Relaxed surfaces of KTh2P3O12 (R-3c)

Miller indices refer to the conventional cell with roughly a = 9.4 Å, c = 24.7 Å. A slab's termination, or an adsorbate's site, needn't be the most stable one. Unless it was free, the lattice is the bulk crystal's, which may come from another functional.

A (01-12) slab (4 K, 48 O, 12 P and 8 Th atoms), relaxed in r2SCAN with the first 28 atoms held:
72
Lattice="9.3068 0 0 0 10.0192 0 0 0 29.1048" pbc="T T F"
O 6.528 1.295 12.041
O 7.432 6.305 12.041
O 5.666 4.537 12.165
O 8.294 9.546 12.165
Th 4.653 2.493 12.577
Th 0 7.502 12.577
O 3.552 0.577 13.171
P 1.377 4.074 13.224
O 1.102 5.587 13.171
P 3.277 9.084 13.224
O 2.896 3.846 13.253
O 1.757 8.855 13.253
O 0.744 3.479 14.492
O 3.909 8.489 14.492
K 0 0.687 14.613
K 4.653 5.697 14.613
O 5.398 2.905 14.734
O 8.563 7.914 14.734
P 6.03 2.309 16.002
O 7.55 2.538 15.973
P 7.93 7.319 16.002
O 6.411 7.548 15.973
O 5.755 0.797 16.054
O 8.205 5.807 16.054
Th 0 3.891 16.649
Th 4.653 8.901 16.649
O 1.013 1.847 17.061
O 3.64 6.857 17.061
O 3.845 2.049 7.873
O 0.808 7.059 7.873
K 4.181 4.477 8.662
K 0.473 9.487 8.662
P 3.228 1.55 9.132
P 1.425 6.559 9.132
O 1.673 1.831 9.16
O 2.98 6.841 9.16
O 1.278 5.007 9.304
O 3.375 10.016 9.304
Th 0.051 3.215 9.963
Th 4.602 8.225 9.963
O 8.277 1.175 10.243
O 5.684 6.184 10.243
O 3.818 2.251 10.388
O 7.436 4.404 10.363
O 0.835 7.26 10.388
O 6.524 9.414 10.363
P 7.4 0.346 11.228
P 6.56 5.355 11.228
O 0.782 3.365 11.963
O 3.871 8.374 11.963
O 2.752 0.117 16.828
O 1.901 5.127 16.828
O 5.405 3.063 17.17
O 8.555 8.073 17.17
P 1.986 0.968 17.873
P 2.668 5.978 17.873
O 2.958 1.849 18.665
O 8.606 4.192 18.677
O 1.695 6.858 18.665
O 5.355 9.202 18.677
O 1.21 0.023 18.796
O 3.443 5.032 18.796
Th 4.728 3.199 19.336
Th 9.232 8.208 19.336
O 5.847 1.362 19.754
O 6.437 4.493 19.829
O 8.113 6.371 19.754
O 7.524 9.502 19.829
P 7.966 4.82 19.978
P 5.994 9.829 19.978
O 8.581 4.354 21.227
O 5.379 9.363 21.227

A (10-14) slab (6 K, 72 O, 18 P and 12 Th atoms), relaxed in r2SCAN:
108
Lattice="9.3068 0 0 0 13.6748 0 0 0 29.9769" pbc="T T F"
O 4.046 3.595 7.992
O 5.261 10.433 7.992
O 4.019 0.996 8.174
O 5.288 7.833 8.174
O 1.869 2.307 8.46
O 7.438 9.145 8.46
P 3.34 2.344 8.647
Th 4.914 5.622 8.617
P 5.967 9.181 8.647
Th 4.393 12.459 8.617
O 7 4.645 8.786
O 2.307 11.483 8.786
O 3.391 6.189 10.068
O 5.916 13.027 10.068
O 3.727 2.484 10.163
O 5.58 9.322 10.163
K 0.064 1.704 10.321
P 7.084 4.403 10.315
K 9.242 8.541 10.321
P 2.223 11.24 10.315
O 6.94 2.957 10.779
O 5.728 5.072 10.772
O 2.367 9.794 10.779
O 3.579 11.909 10.772
O 8.303 5.086 10.916
O 1.004 11.923 10.916
P 3.144 6.34 11.607
P 6.163 13.177 11.607
O 1.637 6.616 11.756
O 7.67 13.454 11.756
Th 4.741 2.979 12.047
Th 4.566 9.816 12.047
O 5.355 0.68 12.155
O 3.952 7.518 12.155
O 3.485 5.023 12.32
O 5.822 11.86 12.32
O 0.768 3.243 12.809
O 8.538 10.08 12.809
O 0.9 0.741 12.91
O 8.407 7.578 12.91
Th 0.073 5.463 12.974
Th 9.234 12.301 12.974
O 2.971 2.115 13.287
O 6.335 8.953 13.287
P 1.452 2.048 13.506
P 7.855 8.885 13.506
O 5.734 3 14.138
O 7.489 4.775 14.054
O 3.573 9.837 14.138
O 1.818 11.612 14.054
K 4.653 0.503 14.988
O 1.15 2.082 15.018
P 6.621 3.922 14.988
O 1.15 5.762 14.959
K 4.653 7.341 14.988
O 8.157 8.92 15.018
P 2.685 10.76 14.988
O 8.157 12.599 14.959
O 5.734 4.845 15.839
O 3.573 11.682 15.839
O 7.489 3.07 15.923
O 1.818 9.907 15.923
P 1.452 5.796 16.471
P 7.855 12.634 16.471
O 2.971 5.729 16.69
O 6.335 12.566 16.69
Th 0.073 2.381 17.003
Th 9.234 9.219 17.003
O 8.407 0.266 17.067
O 0.9 7.104 17.067
O 0.768 4.602 17.168
O 8.538 11.439 17.168
O 3.485 2.822 17.657
O 5.822 9.659 17.657
O 3.952 0.326 17.822
O 5.355 7.164 17.822
Th 4.741 4.865 17.929
Th 4.566 11.703 17.929
O 1.637 1.228 18.221
O 7.67 8.065 18.221
P 3.144 1.504 18.37
P 6.163 8.342 18.37
O 8.303 2.758 19.061
O 1.004 9.596 19.061
O 5.728 2.772 19.205
O 6.94 4.887 19.198
O 3.579 9.61 19.205
O 2.367 11.725 19.198
P 7.084 3.441 19.662
K 0.064 6.141 19.656
P 2.223 10.279 19.662
K 9.242 12.978 19.656
O 3.727 5.36 19.814
O 5.58 12.198 19.814
O 3.391 1.655 19.909
O 5.916 8.492 19.909
O 7 3.199 21.191
O 2.307 10.036 21.191
P 3.34 5.5 21.329
P 5.967 12.338 21.329
Th 4.914 2.222 21.36
Th 4.393 9.06 21.36
O 1.869 5.537 21.517
O 7.438 12.374 21.517
O 5.288 0.011 21.803
O 4.019 6.848 21.803
O 4.046 4.249 21.985
O 5.261 11.087 21.985
